Relaxed structures from a DFT study of interstitial H in amorphous In-Ga oxide (In:Ga = 2:1)

They can include metastable forms and reference structures, such as a clean host or a free molecule. Learned potentials proposed many of the starting structures, and made any amorphous part.

A periodic cell (Ga24HIn48O108, charge -1), relaxed in HSE06:
181
Lattice="13.2524 0 0 0 13.2524 0 0 0 13.2524" pbc="T T T"
O 13.107 0.892 0.201
O 6.574 10.942 0.172
O 10.471 2.138 0.535
Ga 0.501 5.206 0.611
In 4.051 0.139 0.737
Ga 12.226 2.654 0.664
O 11.943 4.568 0.679
Ga 10.124 4.983 0.704
O 4.806 9.016 0.726
O 11.598 11.508 0.665
O 1.746 3.866 0.837
O 9.403 9.572 0.837
Ga 3.735 7.527 1.013
O 0.875 10.212 1.011
O 3.161 11.572 0.998
O 7.33 6.831 1.187
O 8.397 12.749 1.224
O 2.741 1.604 1.38
Ga 12.342 12.977 1.392
In 3.691 3.877 1.525
O 4.476 5.936 1.477
In 9.158 7.763 1.821
In 0.842 8.285 1.802
O 7.487 2.494 1.905
In 9.847 11.295 1.892
In 9.26 1.225 2.057
O 0.828 6.226 2.073
Ga 1.68 11.394 2.101
In 6.508 11.419 2.21
O 5.325 13.178 2.348
O 12.774 2.335 2.436
O 9.566 5.3 2.403
Ga 6 6.514 2.413
O 2.916 8.313 2.494
O 11.248 7.724 2.553
O 0.486 12.769 2.638
O 10.994 13.224 2.656
In 1.462 1.535 3.012
O 4.652 3.079 3.124
O 8.158 10.674 3.194
In 6.148 1.582 3.398
O 5.714 7.983 3.488
Ga 4.207 9.141 3.506
O 9.902 2.641 3.648
In 8.188 4.252 3.562
O 5.139 10.709 3.635
O 2.509 11.006 3.633
O 6.311 5.206 3.665
Ga 11.733 9.036 3.747
O 0.288 9.229 3.671
O 10.941 10.68 3.66
Ga 11.726 2.963 3.829
O 8.821 7.58 3.846
In 1.048 5.155 3.936
O 8.448 0.31 3.961
In 10.713 6.223 4.011
O 1.748 3.253 4.105
O 12.191 4.702 4.075
O 3.299 5.601 4.336
In 3.94 12.407 4.311
Ga 4.727 4.426 4.414
In 12.007 12.44 4.391
O 2.539 0.724 4.592
O 7.311 2.771 4.753
O 5.612 0.206 4.868
In 7.267 8.25 4.923
In 8.869 11.595 4.864
Ga 8.8 1.76 5.027
O 12.056 1.534 5.133
O 9.419 5.043 5.165
O 0.843 6.741 5.216
O 3.447 8.838 5.24
In 1.529 10.137 5.23
O 11.342 7.968 5.288
H 11.153 1.476 5.566
O 0.064 11.559 5.705
In 2.601 2.418 5.947
O 4.445 3.473 5.932
In 2.795 6.929 5.861
O 10.562 12.184 5.913
O 8.828 9.743 6.125
O 3.141 11.485 6.192
O 7.134 6.529 6.265
O 6.301 9.393 6.292
O 9.786 1.621 6.508
O 0.674 3.549 6.64
Ga 10.228 8.718 6.627
Ga 8.798 5.801 6.666
O 7.982 12.243 6.664
In 6.084 0.113 6.8
In 13.011 7.63 6.753
In 4.408 9.925 6.796
O 1.339 8.975 7.006
O 4.146 1.061 7.265
In 12.71 1.922 7.297
O 4.198 6.54 7.347
Ga 7.398 10.553 7.313
Ga 9.882 13.207 7.349
O 9.495 7.303 7.507
O 1.492 1.282 7.617
O 11.757 9.209 7.576
In 12.533 11.501 7.62
O 12.12 6.003 7.715
Ga 5.981 6.409 7.667
O 5.621 11.544 7.66
In 2.747 12.822 7.728
O 6.916 1.677 7.769
In 5.193 2.893 7.842
Ga 0.326 4.891 7.816
O 1.675 6.147 7.765
O 11.774 0.152 7.898
O 9.298 4.795 8.159
O 6.244 4.684 8.286
O 3.255 3.699 8.365
In 10.511 3.013 8.608
Ga 3.186 5.537 8.595
O 1.189 11.523 8.652
O 3.934 9.642 8.769
O 9.147 13.237 9.028
O 6.219 7.53 9.08
In 1.798 9.481 9.058
O 7.416 10.127 9.085
O 11.12 11.075 9.117
In 10.571 6.191 9.215
In 1.845 2.555 9.367
O 0.458 4.106 9.504
Ga 11.522 9.373 9.574
In 7.493 1.114 9.707
In 7.712 4.534 9.691
In 5.377 11.056 9.69
O 3.554 12.577 9.697
O 8.777 2.771 9.805
In 8.037 8.279 9.794
O 10.183 8.165 9.913
O 5.525 2.348 10.031
O 13.224 8.915 10.041
O 2.494 7.852 10.141
O 4.008 5.711 10.211
In 4.563 7.795 10.376
In 10.508 12.478 10.442
O 0.875 1.067 10.454
O 8.528 6.28 10.489
O 6.301 12.767 10.538
O 10.964 4.046 10.556
O 12.079 6.376 10.708
In 1.61 12.361 10.696
In 4.509 0.779 10.954
O 10.987 1.153 10.999
Ga 12.723 4.545 11.047
O 3.005 2.738 11.111
In 4.658 4.03 11.152
O 4.838 9.858 11.363
O 12.712 12.25 11.354
O 6.68 4.436 11.548
In 0.978 7.498 11.46
O 1.671 10.479 11.536
Ga 12.672 0.924 11.576
O 11.015 9.726 11.684
In 9.768 2.671 11.774
O 7.906 8.974 11.808
O 9.087 11.788 11.78
O 8.016 1.46 11.968
O 5.842 7.406 12.016
In 11.146 7.644 12.046
O 0.768 5.522 12.099
O 2.84 0.249 12.197
O 13.07 2.919 12.159
Ga 9.275 10.079 12.331
In 7.561 6.197 12.418
In 12.865 10.447 12.549
Ga 6.149 9.217 12.646
In 7.363 12.733 12.553
In 1.84 2.14 12.732
O 5.629 0.78 12.833
In 3.173 10.001 12.872
O 8.798 4.202 12.966
O 12.923 8.219 13.005
In 6.835 2.769 13.139
O 2.402 7.957 13.089
O 4.855 3.437 13.174
O 9.798 6.718 13.249
